Relaxed point defects in BaSiO3 (R-3m)

Each is one defect in a periodic cell, named by the atoms that it adds and removes. Nearby atoms may have rearranged, and its site needn't be the most stable one. Unless it was free, the lattice is the bulk crystal's, which may come from another functional.

N in place of one O atom (Ba18NO53Si18, charge -1), relaxed in r2SCAN:
90
Lattice="-2.7759 -8.0134 6.6555 -8.3278 1.6027 6.6555 -8.3278 -1.6027 -6.6555" pbc="T T T"
O -9.925 -2.527 -4.492
Si -11.103 -3.206 -3.325
Ba -8.325 -1.601 -2.387
O -9.928 -3.887 -2.161
O -6.729 -3.898 -2.153
O -11.096 -1.848 -2.17
O -5.554 -1.855 -2.139
Si -11.109 -3.203 -0.931
Si -5.551 -3.212 -0.928
O -9.785 -7.173 -0.015
Ba -13.884 -4.777 0.015
O -11.105 -4.803 0
Ba -8.325 -4.836 -0.016
O -5.538 -4.783 0.017
O -12.429 -2.434 0.016
O -9.688 -2.404 -0.006
O -6.938 -2.41 0.009
O -4.167 -2.401 0.01
Ba -16.65 -0.004 0.001
O -8.316 -0.003 -0.003
Ba -5.552 0 -0.001
Si -11.1 -6.411 0.93
Si -8.327 -1.613 0.935
Si -2.778 -1.604 0.938
Si -13.859 -1.473 0.949
O -15.479 -5.715 2.15
O -11.112 -7.767 2.169
O -12.281 -5.728 2.16
O -9.928 -5.726 2.17
O -6.723 -5.726 2.171
O -8.33 -2.966 2.165
O -2.775 -2.962 2.168
O -13.874 -2.931 2.15
O -15.064 -0.914 2.215
O -12.68 -0.911 2.222
O -9.505 -0.927 2.157
O -7.151 -0.927 2.161
O -3.95 -0.924 2.165
Ba -13.883 -8.015 2.385
Ba -8.326 -8.01 2.361
Ba -16.647 -3.199 2.386
Ba -11.111 -3.201 2.388
Ba -5.552 -3.205 2.4
Si -11.105 -6.409 3.325
Si -5.549 -6.408 3.33
Si -13.878 -1.608 3.339
Si -8.33 -1.603 3.324
Ba -13.886 -4.81 4.266
Ba -8.326 -4.81 4.255
Ba -2.77 -4.81 4.267
Ba -11.106 0.006 4.268
Ba -5.554 0.001 4.296
O -15.466 -7.097 4.438
O -12.283 -7.087 4.492
O -9.929 -7.089 4.489
O -6.729 -7.086 4.492
O -4.374 -7.085 4.497
O -16.658 -5.079 4.503
O -11.105 -5.05 4.487
O -5.551 -5.046 4.489
O -12.703 -2.291 4.506
O -9.508 -2.282 4.491
O -7.157 -2.287 4.481
O -3.954 -2.284 4.486
O -8.338 -0.244 4.478
Si -16.66 -6.536 5.708
Si -11.1 -6.408 5.716
Si -5.553 -6.4 5.719
Si -8.326 -1.599 5.715
O -15.189 -5.561 6.64
O -9.718 -5.614 6.646
O -6.943 -5.603 6.645
O -8.347 -3.236 6.635
O -9.752 -0.799 6.649
N -16.652 -8.012 6.656
Ba -13.88 -8.009 6.652
O -5.565 -8.01 6.657
O -12.462 -5.61 6.66
O -4.194 -5.608 6.66
Ba -11.106 -3.206 6.655
O -7.03 -0.855 6.669
Si -13.882 -4.811 7.593
Si -8.329 -4.799 7.582
O -13.87 -6.165 8.83
O -8.326 -6.156 8.794
O -12.699 -4.127 8.819
O -9.505 -4.118 8.805
Ba -11.101 -6.414 9.043
Si -8.328 -4.8 9.972
O -9.521 -5.497 11.092

N in place of one O atom (Ba18NO53Si18, charge +1, atomic moments summing to 1.5 μB), loosely relaxed in r2SCAN:
90
Lattice="-2.7759 -8.0134 6.6555 -8.3278 1.6027 6.6555 -8.3278 -1.6027 -6.6555" pbc="T T T"
O -9.926 -2.527 -4.493
Ba -8.335 -1.6 -2.402
O -9.927 -3.888 -2.165
O -6.732 -3.868 -2.185
O -11.115 -1.854 -2.16
O -5.55 -1.834 -2.189
Si -11.103 -3.22 -0.948
Si -5.548 -3.192 -0.947
O -12.486 -7.218 0.001
O -9.699 -7.179 0.005
O -11.104 -4.807 -0.001
Ba -8.327 -4.762 0.024
O -5.552 -4.797 -0.013
O -12.51 -2.435 -0.007
O -9.722 -2.397 -0.003
O -6.936 -2.392 -0.013
O -4.165 -2.401 -0.015
N -13.879 0.001 0
O -2.77 -0.003 -0.003
Ba -0.04 0.001 -0.001
Si -11.104 -6.396 0.947
Si -13.878 -1.754 0.941
Si -8.325 -1.595 0.94
Si -2.777 -1.609 0.936
O -15.046 -0.931 2.105
O -12.711 -0.933 2.107
O -11.093 -7.761 2.159
O -15.476 -5.746 2.184
O -12.28 -5.727 2.164
O -9.926 -5.719 2.173
O -6.726 -5.721 2.165
O -13.88 -2.993 2.183
O -8.325 -2.957 2.157
O -2.777 -2.964 2.154
O -9.503 -0.921 2.165
O -7.149 -0.922 2.161
O -3.951 -0.926 2.156
Ba -13.872 -8.012 2.401
Ba -8.328 -7.97 2.446
Ba -16.672 -3.212 2.391
Ba -11.086 -3.213 2.398
Ba -5.553 -3.216 2.383
Si -11.106 -6.405 3.332
Si -5.552 -6.407 3.329
Si -13.881 -1.591 3.321
Si -8.328 -1.605 3.326
Si -2.774 -1.607 3.322
Ba -5.551 -0.039 4.21
Ba -13.861 -4.8 4.263
Ba -8.326 -4.8 4.271
Ba -2.796 -4.801 4.256
Ba -11.097 0.001 4.253
O -15.49 -7.081 4.55
O -12.282 -7.087 4.492
O -9.929 -7.086 4.499
O -6.731 -7.091 4.493
O -4.377 -7.091 4.49
O -5.555 -5.055 4.498
O -16.655 -5.018 4.472
O -11.103 -5.048 4.5
O -12.701 -2.267 4.469
O -9.505 -2.285 4.492
O -7.154 -2.291 4.489
O -3.954 -2.293 4.481
O -8.319 -0.249 4.497
Si -11.101 -6.402 5.718
Si -5.555 -6.416 5.714
Si -16.657 -6.257 5.713
Si -8.331 -1.613 5.711
Ba -5.552 -3.251 6.632
Ba -13.84 -8.011 6.655
O -11.11 -8.009 6.658
Ba -8.328 -8.012 6.654
O -15.282 -5.577 6.66
O -12.498 -5.606 6.658
O -9.716 -5.611 6.669
O -6.944 -5.62 6.667
Ba -11.105 -3.206 6.655
O -8.328 -3.216 6.667
O -9.711 -0.803 6.652
O -6.927 -0.833 6.65
Si -13.875 -4.796 7.6
Si -8.332 -4.819 7.602
O -13.888 -6.16 8.813
O -8.329 -6.178 8.844
O -12.702 -4.124 8.818
O -9.506 -4.142 8.841
Ba -11.111 -6.408 9.057
Si -8.327 -4.818 9.989
O -9.496 -5.476 11.203

N in place of one O atom (Ba18NO53Si18, atomic moments summing to 0.7 μB), relaxed in r2SCAN:
90
Lattice="-2.7759 -8.0134 6.6555 -8.3278 1.6027 6.6555 -8.3278 -1.6027 -6.6555" pbc="T T T"
O -9.928 -2.527 -4.492
Ba -8.333 -1.603 -2.39
O -9.929 -3.89 -2.161
O -11.108 -1.855 -2.165
O -5.557 -1.842 -2.163
O -6.73 -3.891 -2.148
Si -11.116 -3.218 -0.937
Si -5.55 -3.203 -0.939
Ba -11.113 -9.601 0.021
O -9.745 -7.159 -0.007
O -11.104 -4.807 0
Ba -8.326 -4.797 0.004
O -12.464 -2.455 0.006
O -9.699 -2.4 -0.003
O -6.933 -2.401 0.005
O -4.163 -2.406 -0.005
N -13.88 0.001 -0.001
Ba -11.093 -0.014 -0.022
Ba -5.553 0.001 0
O -2.782 -0.004 -0.004
Si -11.091 -6.397 0.936
Si -13.903 -1.626 0.94
Si -8.326 -1.603 0.941
Si -2.776 -1.605 0.938
O -15.478 -5.723 2.147
O -12.73 -0.9 2.132
O -11.1 -7.759 2.164
O -12.278 -5.725 2.16
O -9.925 -5.715 2.176
O -6.727 -5.732 2.159
O -13.879 -2.96 2.163
O -8.325 -2.958 2.167
O -2.773 -2.965 2.158
O -15.089 -0.947 2.201
O -9.502 -0.921 2.163
O -7.149 -0.921 2.167
O -3.952 -0.927 2.159
Ba -13.875 -8.011 2.389
Ba -8.347 -7.998 2.41
Ba -16.664 -3.21 2.399
Ba -11.105 -3.199 2.389
Ba -5.55 -3.21 2.39
Si -16.633 -6.415 3.323
Si -11.105 -6.402 3.328
Si -5.553 -6.411 3.326
Si -13.902 -1.597 3.331
Si -8.327 -1.6 3.329
Si -2.775 -1.609 3.327
Ba -5.533 -0.014 4.244
Ba -13.871 -4.802 4.256
Ba -8.33 -4.801 4.264
Ba -2.774 -4.812 4.266
Ba -11.108 0 4.254
O -15.445 -7.065 4.453
O -12.28 -7.087 4.49
O -9.928 -7.084 4.496
O -6.731 -7.091 4.488
O -4.378 -7.091 4.491
O -16.656 -5.052 4.491
O -5.554 -5.053 4.487
O -11.107 -5.047 4.497
O -12.703 -2.271 4.477
O -9.508 -2.278 4.491
O -7.153 -2.28 4.496
O -3.955 -2.297 4.478
O -8.325 -0.241 4.494
Si -16.631 -6.387 5.714
Si -11.104 -6.407 5.717
Si -5.554 -6.409 5.714
Si -8.333 -1.597 5.713
O -6.948 -5.611 6.649
Ba -5.553 -3.214 6.65
O -11.098 -8.008 6.658
O -15.264 -5.604 6.654
O -12.491 -5.611 6.657
O -9.718 -5.606 6.66
O -4.181 -5.612 6.657
O -13.871 -3.203 6.654
Ba -11.104 -3.204 6.655
O -8.337 -3.207 6.656
O -9.717 -0.797 6.653
O -6.945 -0.807 6.656
Si -13.874 -4.812 7.596
Si -8.33 -4.809 7.593
O -13.882 -6.168 8.816
O -8.323 -6.169 8.817
O -12.7 -4.132 8.819
O -9.504 -4.138 8.833
Ba -11.1 -6.411 9.055
O -9.478 -5.509 11.178

Pd in place of one Si atom (Ba18O54PdSi17, charge -2, atomic moments summing to 1.9 μB), loosely relaxed in r2SCAN:
90
Lattice="-2.7759 -8.0134 6.6555 -8.3278 1.6027 6.6555 -8.3278 -1.6027 -6.6555" pbc="T T T"
O -9.921 -2.511 -4.492
Ba -8.322 -1.601 -2.371
O -9.958 -3.912 -2.21
O -6.705 -3.906 -2.212
O -11.145 -1.857 -2.217
O -5.507 -1.852 -2.225
Si -11.201 -3.264 -0.984
Si -5.469 -3.26 -0.975
O -11.19 -4.941 -0.082
O -12.637 -2.424 -0.059
O -4.019 -2.409 -0.057
O -9.714 -7.216 -0.019
Ba -8.333 -4.752 0.014
O -10.072 -2.614 0.001
O -6.597 -2.576 -0.012
Ba -16.647 0 -0.001
Ba -11.066 -0.04 0.016
Ba -5.596 -0.028 0.008
O -15.293 -2.386 0.066
Pd -8.335 -1.611 0.827
Si -11.127 -6.417 0.889
Si -13.897 -1.628 0.914
Si -2.758 -1.619 0.911
O -11.106 -7.78 2.131
O -12.291 -5.741 2.134
O -9.946 -5.723 2.11
O -6.711 -5.726 2.133
O -12.702 -0.941 2.119
O -3.949 -0.937 2.119
O -15.474 -5.74 2.175
O -13.882 -2.967 2.164
O -2.773 -2.964 2.161
O -15.059 -0.91 2.16
Ba -13.891 -8.026 2.378
Ba -8.319 -8.011 2.37
Ba -16.655 -3.198 2.414
Ba -11.082 -3.189 2.391
Ba -5.582 -3.188 2.386
O -8.331 -3.073 2.42
O -9.602 -0.873 2.413
O -7.055 -0.869 2.41
Si -11.104 -6.416 3.277
Si -5.542 -6.408 3.303
Si -13.879 -1.596 3.297
Si -2.776 -1.6 3.295
Si -8.326 -1.601 3.371
Ba -13.887 -4.811 4.241
Ba -2.779 -4.824 4.24
Ba -8.306 -4.814 4.311
Ba -11.099 0.014 4.292
Ba -5.553 0.015 4.299
O -12.293 -7.063 4.424
O -9.918 -7.052 4.418
O -15.474 -7.09 4.487
O -6.726 -7.095 4.467
O -4.375 -7.096 4.472
O -16.652 -5.051 4.494
O -5.547 -5.06 4.482
O -11.106 -5.026 4.463
O -12.678 -2.297 4.472
O -3.986 -2.3 4.46
O -9.501 -2.279 4.619
O -7.14 -2.273 4.61
O -8.324 -0.228 4.598
Si -16.645 -6.406 5.723
Si -5.552 -6.425 5.708
Si -11.123 -6.319 5.667
Si -8.317 -1.583 5.762
O -5.546 -8.004 6.642
O -11.087 -7.637 6.63
O -4.184 -5.655 6.646
O -15.288 -5.619 6.646
O -12.528 -5.528 6.598
O -9.642 -5.487 6.617
O -13.823 -3.281 6.605
O -16.658 -7.994 6.654
O -6.919 -5.63 6.659
Ba -11.063 -3.183 6.691
O -8.301 -3.177 6.74
Ba -5.588 -3.226 6.667
O -9.677 -0.781 6.723
Si -13.845 -4.788 7.553
Si -8.338 -4.786 7.591
O -13.865 -6.156 8.782
O -8.334 -6.158 8.805
O -12.684 -4.122 8.82
O -9.505 -4.123 8.845
Ba -11.103 -6.451 9.039
Si -8.329 -4.811 9.987
O -9.501 -5.486 11.143

Pd in place of one Si atom (Ba18O54PdSi17), loosely relaxed in r2SCAN:
90
Lattice="-2.7759 -8.0134 6.6555 -8.3278 1.6027 6.6555 -8.3278 -1.6027 -6.6555" pbc="T T T"
O -9.926 -2.518 -4.492
Ba -8.326 -1.597 -2.382
O -9.947 -3.899 -2.189
O -6.709 -3.896 -2.191
O -11.128 -1.853 -2.191
O -5.526 -1.852 -2.195
Si -11.165 -3.246 -0.971
Si -5.496 -3.244 -0.967
Ba -11.107 -9.613 0.009
O -9.715 -7.215 -0.015
O -11.151 -4.877 -0.047
Ba -8.328 -4.803 -0.026
O -9.939 -2.535 0.001
O -6.723 -2.519 -0.007
O -15.283 -2.399 0.035
O -12.573 -2.414 -0.039
O -4.082 -2.408 -0.034
Si -11.111 -6.412 0.914
Si -13.883 -1.612 0.929
Pd -8.329 -1.604 0.943
Si -2.769 -1.607 0.929
O -11.098 -7.772 2.147
O -12.283 -5.736 2.143
O -9.928 -5.719 2.133
O -6.719 -5.725 2.143
O -12.689 -0.931 2.138
O -3.96 -0.929 2.139
O -15.476 -5.741 2.164
O -13.879 -2.964 2.158
O -2.772 -2.962 2.158
O -15.051 -0.916 2.161
O -8.329 -2.999 2.307
O -9.537 -0.905 2.305
O -7.116 -0.903 2.303
Ba -13.878 -8.022 2.379
Ba -8.318 -8.009 2.375
Ba -16.654 -3.201 2.423
Ba -11.134 -3.225 2.389
Ba -5.519 -3.223 2.393
Si -11.099 -6.411 3.298
Si -5.549 -6.411 3.311
Si -13.872 -1.599 3.308
Si -2.779 -1.601 3.308
Si -8.327 -1.603 3.458
Ba -13.879 -4.814 4.245
Ba -2.782 -4.814 4.249
Ba -8.319 -4.831 4.286
Ba -11.119 0.018 4.285
Ba -5.537 0.009 4.283
O -15.476 -7.095 4.486
O -12.282 -7.072 4.454
O -9.919 -7.067 4.454
O -6.731 -7.092 4.477
O -4.375 -7.094 4.477
O -16.654 -5.053 4.489
O -5.553 -5.057 4.483
O -11.101 -5.032 4.467
O -12.681 -2.292 4.473
O -3.976 -2.294 4.467
O -9.505 -2.283 4.56
O -7.143 -2.281 4.558
O -8.325 -0.235 4.552
Si -16.653 -6.409 5.712
Si -5.543 -6.415 5.706
Si -11.113 -6.347 5.681
Si -8.32 -1.594 5.801
O -16.658 -8.011 6.646
Ba -13.873 -8.018 6.628
Ba -8.326 -8.016 6.629
O -5.549 -8.015 6.642
O -11.093 -7.77 6.643
O -15.275 -5.614 6.646
O -12.505 -5.56 6.621
O -6.935 -5.615 6.649
O -4.175 -5.633 6.647
O -9.674 -5.538 6.625
O -13.843 -3.245 6.626
Ba -11.085 -3.195 6.668
O -8.311 -3.182 6.7
Ba -5.561 -3.22 6.661
O -9.689 -0.796 6.693
Si -13.861 -4.799 7.57
Si -8.331 -4.805 7.596
O -13.868 -6.164 8.797
O -8.335 -6.173 8.811
O -12.691 -4.124 8.818
O -9.503 -4.127 8.829
Ba -11.104 -6.378 9.044
Si -8.326 -4.812 9.981
O -9.502 -5.49 11.142

Pd in place of one Si atom (Ba18O54PdSi17, charge -4), loosely relaxed in r2SCAN:
90
Lattice="-2.7759 -8.0134 6.6555 -8.3278 1.6027 6.6555 -8.3278 -1.6027 -6.6555" pbc="T T T"
O -9.927 -2.514 -4.499
Ba -8.317 -1.593 -2.527
O -9.966 -3.91 -2.196
O -6.689 -3.895 -2.198
O -11.15 -1.871 -2.205
O -5.493 -1.855 -2.22
Si -11.24 -3.286 -0.986
Si -5.422 -3.278 -0.964
O -11.232 -5.015 -0.107
O -12.71 -2.42 -0.081
O -3.938 -2.409 -0.077
O -9.705 -7.218 -0.004
Ba -8.329 -4.635 0.091
O -10.227 -2.708 0.127
O -6.44 -2.631 0.108
O -15.299 -2.364 0.066
Pd -8.359 -1.629 0.092
Ba -10.962 -0.093 0.091
Ba -5.686 -0.071 0.076
Si -11.125 -6.42 0.897
Si -13.9 -1.626 0.912
Si -2.744 -1.615 0.906
O -11.102 -7.763 2.125
O -9.947 -5.713 2.125
O -6.699 -5.72 2.149
O -15.039 -0.909 2.149
O -12.692 -0.947 2.127
O -3.945 -0.944 2.13
O -15.457 -5.728 2.192
O -12.297 -5.737 2.157
O -13.882 -2.97 2.181
O -2.759 -2.973 2.177
Ba -13.9 -8.023 2.39
Ba -8.296 -7.992 2.379
Ba -16.646 -3.197 2.387
Ba -5.606 -3.171 2.434
O -8.325 -3.112 2.413
O -9.628 -0.852 2.394
O -7.017 -0.847 2.389
Ba -11.044 -3.175 2.453
Si -8.319 -1.597 3.127
Si -16.647 -6.4 3.347
Si -11.1 -6.401 3.29
Si -5.532 -6.402 3.317
Si -13.863 -1.596 3.306
Si -2.78 -1.609 3.3
Ba -2.767 -4.829 4.248
Ba -13.892 -4.81 4.257
Ba -8.298 -4.777 4.319
Ba -11.067 0.015 4.292
Ba -5.578 0.02 4.291
O -12.285 -7.05 4.442
O -9.921 -7.037 4.428
O -15.462 -7.08 4.492
O -6.723 -7.089 4.471
O -4.372 -7.092 4.489
O -5.541 -5.061 4.504
O -16.638 -5.036 4.503
O -11.107 -5.001 4.475
O -12.656 -2.307 4.477
O -4.004 -2.315 4.462
O -9.508 -2.273 4.622
O -7.111 -2.266 4.612
O -8.318 -0.18 4.588
Si -8.306 -1.55 5.648
Si -16.619 -6.39 5.744
Si -5.565 -6.434 5.73
Si -11.136 -6.274 5.677
O -12.546 -5.482 6.589
O -9.597 -5.421 6.611
O -13.791 -3.312 6.599
O -16.652 -7.965 6.668
O -5.542 -7.996 6.654
O -4.194 -5.678 6.67
O -15.287 -5.614 6.663
O -6.894 -5.637 6.679
Ba -11.028 -3.169 6.708
Ba -5.598 -3.222 6.676
O -9.661 -0.764 6.727
O -11.067 -7.471 6.756
O -8.273 -3.188 6.751
Si -13.838 -4.782 7.559
Si -8.33 -4.768 7.597
O -13.856 -6.147 8.795
O -8.325 -6.137 8.82
O -12.675 -4.115 8.842
O -9.491 -4.099 8.869
Ba -11.088 -6.466 9.083
O -9.487 -5.471 11.158
Ba -11.089 -6.409 13.292

Pd in place of one Si atom (Ba18O54PdSi17, charge -3, atomic moments summing to 1 μB), loosely relaxed in r2SCAN:
90
Lattice="-2.7759 -8.0134 6.6555 -8.3278 1.6027 6.6555 -8.3278 -1.6027 -6.6555" pbc="T T T"
O -9.904 -2.507 -4.488
Ba -8.317 -1.593 -2.401
O -9.953 -3.908 -2.201
O -6.705 -3.885 -2.199
O -11.134 -1.861 -2.207
O -5.502 -1.845 -2.224
Si -11.231 -3.291 -0.98
Si -5.439 -3.26 -0.968
O -11.223 -5.008 -0.115
O -12.703 -2.423 -0.071
O -3.978 -2.407 -0.067
O -9.708 -7.216 -0.016
Ba -8.335 -4.699 0.045
O -6.511 -2.584 0.047
O -10.198 -2.691 0.095
O -15.312 -2.377 0.075
Ba -11.023 -0.071 0.052
Ba -5.623 -0.04 0.07
Pd -8.313 -1.604 0.578
Si -11.131 -6.423 0.887
Si -13.908 -1.635 0.917
Si -2.743 -1.618 0.906
O -11.102 -7.775 2.131
O -12.293 -5.743 2.143
O -9.949 -5.716 2.109
O -6.704 -5.718 2.138
O -12.703 -0.944 2.121
O -3.927 -0.935 2.121
O -15.462 -5.724 2.178
O -13.889 -2.965 2.181
O -2.756 -2.962 2.17
O -15.057 -0.904 2.163
Ba -13.895 -8.022 2.373
Ba -8.301 -7.995 2.368
Ba -16.648 -3.198 2.402
Ba -11.051 -3.169 2.434
Ba -5.593 -3.16 2.406
O -8.299 -3.056 2.377
O -9.577 -0.847 2.373
O -6.974 -0.819 2.472
Si -8.281 -1.568 3.249
Si -16.648 -6.4 3.333
Si -11.1 -6.409 3.279
Si -5.535 -6.403 3.305
Si -13.876 -1.589 3.304
Si -2.764 -1.597 3.298
Ba -2.779 -4.833 4.235
Ba -13.874 -4.798 4.255
Ba -8.303 -4.782 4.291
Ba -11.073 0.013 4.281
Ba -5.55 0.032 4.314
O -12.284 -7.064 4.428
O -9.914 -7.045 4.414
O -15.464 -7.075 4.487
O -6.72 -7.089 4.468
O -4.372 -7.095 4.473
O -5.542 -5.059 4.489
O -16.642 -5.038 4.496
O -11.104 -5.016 4.467
O -12.669 -2.292 4.477
O -3.99 -2.302 4.458
O -9.504 -2.275 4.598
O -7.133 -2.274 4.612
O -8.328 -0.209 4.591
Si -16.634 -6.394 5.733
Si -5.554 -6.429 5.715
Si -11.115 -6.297 5.667
Si -8.32 -1.571 5.697
O -5.542 -8.005 6.644
O -15.283 -5.612 6.65
O -12.529 -5.516 6.596
O -9.624 -5.459 6.605
O -13.809 -3.29 6.604
O -16.656 -7.97 6.664
O -11.063 -7.573 6.672
O -4.195 -5.679 6.661
O -6.911 -5.63 6.662
Ba -11.055 -3.181 6.693
O -8.295 -3.183 6.738
Ba -5.594 -3.228 6.671
O -9.67 -0.778 6.726
Si -13.837 -4.781 7.554
Si -8.335 -4.773 7.587
O -13.859 -6.15 8.782
O -8.322 -6.138 8.804
O -12.678 -4.116 8.827
O -9.495 -4.105 8.851
Ba -11.081 -6.465 9.045
O -9.489 -5.474 11.144
Ba -11.095 -6.406 13.292

Pd in place of one Si atom (Ba18O54PdSi17, charge -1, atomic moments summing to 1 μB), loosely relaxed in r2SCAN:
90
Lattice="-2.7759 -8.0134 6.6555 -8.3278 1.6027 6.6555 -8.3278 -1.6027 -6.6555" pbc="T T T"
O -9.93 -2.508 -4.493
Ba -8.324 -1.586 -2.369
O -9.952 -3.902 -2.202
O -6.712 -3.896 -2.203
O -11.137 -1.853 -2.204
O -5.518 -1.848 -2.209
Si -11.167 -3.246 -0.976
Si -5.5 -3.241 -0.968
O -11.165 -4.897 -0.063
O -9.716 -7.217 -0.018
Ba -8.335 -4.789 0.007
O -9.976 -2.561 -0.01
O -6.693 -2.531 -0.023
O -15.284 -2.377 0.042
O -12.591 -2.414 -0.048
O -4.065 -2.395 -0.047
Ba -11.071 -0.013 -0.019
Si -11.12 -6.416 0.898
Si -13.886 -1.614 0.919
Pd -8.333 -1.647 0.914
Si -2.769 -1.603 0.915
O -11.108 -7.78 2.135
O -12.289 -5.738 2.132
O -9.942 -5.729 2.117
O -6.708 -5.739 2.137
O -12.692 -0.935 2.13
O -3.958 -0.928 2.13
O -15.479 -5.74 2.171
O -13.879 -2.96 2.157
O -2.776 -2.956 2.153
O -15.051 -0.907 2.16
O -9.556 -0.947 2.321
O -7.105 -0.942 2.315
Ba -13.889 -8.013 2.376
Ba -8.324 -8.01 2.369
Ba -16.654 -3.197 2.417
Ba -11.105 -3.224 2.387
Ba -5.557 -3.218 2.386
O -8.328 -3.121 2.458
Si -11.105 -6.418 3.284
Si -5.539 -6.42 3.306
Si -13.877 -1.594 3.302
Si -2.779 -1.598 3.3
Si -8.326 -1.662 3.425
Ba -13.891 -4.809 4.236
Ba -2.77 -4.819 4.247
Ba -8.311 -4.847 4.325
Ba -11.099 0.004 4.281
Ba -5.555 0.009 4.28
O -12.297 -7.059 4.43
O -9.923 -7.057 4.429
O -15.477 -7.095 4.487
O -6.722 -7.105 4.471
O -4.371 -7.102 4.476
O -16.653 -5.053 4.495
O -5.544 -5.067 4.481
O -11.108 -5.026 4.463
O -12.687 -2.289 4.476
O -3.977 -2.293 4.466
O -8.324 -0.249 4.545
O -9.506 -2.282 4.607
O -7.133 -2.277 4.599
Si -16.648 -6.409 5.718
Si -5.547 -6.421 5.707
Si -11.127 -6.318 5.67
Si -8.316 -1.584 5.786
O -16.651 -8.003 6.649
Ba -8.367 -8.015 6.638
O -5.548 -8.007 6.641
O -11.099 -7.64 6.645
O -15.285 -5.617 6.646
O -4.173 -5.64 6.639
O -12.538 -5.51 6.596
O -9.647 -5.481 6.622
O -13.845 -3.238 6.626
Ba -19.422 -8.011 6.655
O -6.918 -5.623 6.658
Ba -11.072 -3.174 6.679
O -8.302 -3.158 6.734
Ba -5.579 -3.22 6.668
O -9.682 -0.773 6.703
Si -13.852 -4.79 7.558
Si -8.34 -4.781 7.596
O -13.857 -6.169 8.788
O -8.34 -6.163 8.808
O -12.683 -4.128 8.82
O -9.508 -4.123 8.845
Ba -11.098 -6.427 9.036
Si -8.33 -4.811 9.987
O -9.501 -5.492 11.145

Zn in place of one Si atom (Ba18O54Si17Zn, charge -2), loosely relaxed in r2SCAN:
90
Lattice="-2.7759 -8.0134 6.6555 -8.3278 1.6027 6.6555 -8.3278 -1.6027 -6.6555" pbc="T T T"
O -9.92 -2.516 -4.489
Ba -8.325 -1.598 -2.361
O -9.946 -3.906 -2.206
O -6.712 -3.9 -2.206
O -11.134 -1.854 -2.21
O -5.522 -1.85 -2.211
Si -11.16 -3.24 -0.972
Si -5.501 -3.234 -0.964
O -11.158 -4.902 -0.057
O -9.715 -7.219 -0.013
Ba -8.331 -4.762 0.038
O -9.956 -2.546 -0.032
O -6.708 -2.529 -0.035
O -15.277 -2.389 0.047
O -12.586 -2.413 -0.039
O -4.07 -2.404 -0.035
Ba -11.064 -0.027 0.037
Ba -5.593 -0.019 0.034
Zn -8.329 -1.602 0.827
Si -11.118 -6.414 0.905
Si -13.89 -1.621 0.925
Si -2.763 -1.616 0.923
O -11.105 -7.779 2.14
O -12.286 -5.736 2.139
O -9.939 -5.73 2.129
O -6.716 -5.73 2.147
O -12.702 -0.932 2.133
O -3.949 -0.933 2.133
O -15.473 -5.735 2.178
O -13.876 -2.967 2.163
O -2.777 -2.967 2.16
O -15.058 -0.913 2.163
Ba -13.888 -8.019 2.383
Ba -8.318 -8.01 2.382
Ba -16.65 -3.204 2.403
Ba -11.056 -3.177 2.384
Ba -5.603 -3.182 2.389
O -8.327 -3.06 2.362
O -9.587 -0.878 2.356
O -7.063 -0.876 2.359
Si -16.658 -6.412 3.333
Si -11.106 -6.414 3.293
Si -5.543 -6.408 3.313
Si -13.875 -1.601 3.305
Si -8.325 -1.602 3.31
Si -2.779 -1.605 3.304
Ba -13.884 -4.811 4.247
Ba -2.778 -4.822 4.239
Ba -8.317 -4.79 4.282
Ba -11.084 -0.004 4.271
Ba -5.571 0.002 4.275
O -12.293 -7.071 4.436
O -9.919 -7.063 4.436
O -15.476 -7.093 4.488
O -6.729 -7.093 4.475
O -4.375 -7.095 4.481
O -5.549 -5.057 4.488
O -16.654 -5.048 4.493
O -11.107 -5.037 4.471
O -12.687 -2.293 4.479
O -3.975 -2.294 4.471
O -9.509 -2.284 4.591
O -7.139 -2.279 4.587
O -8.326 -0.229 4.578
Si -16.645 -6.405 5.718
Si -11.111 -6.357 5.682
Si -5.558 -6.424 5.709
Si -8.323 -1.591 5.717
O -5.549 -8.005 6.648
O -11.1 -7.752 6.613
O -12.52 -5.551 6.617
O -4.177 -5.64 6.645
O -9.667 -5.53 6.63
O -13.841 -3.261 6.623
O -16.658 -7.996 6.656
O -15.284 -5.618 6.651
O -6.925 -5.621 6.659
Ba -11.077 -3.194 6.671
O -8.309 -3.197 6.717
Ba -5.572 -3.213 6.661
O -9.698 -0.788 6.706
Ba -8.326 1.597 6.651
Si -13.856 -4.795 7.569
Si -8.336 -4.792 7.597
O -13.872 -6.159 8.798
O -8.329 -6.159 8.813
O -12.691 -4.124 8.821
O -9.506 -4.124 8.84
Ba -11.1 -6.467 9.041
O -9.503 -5.488 11.146
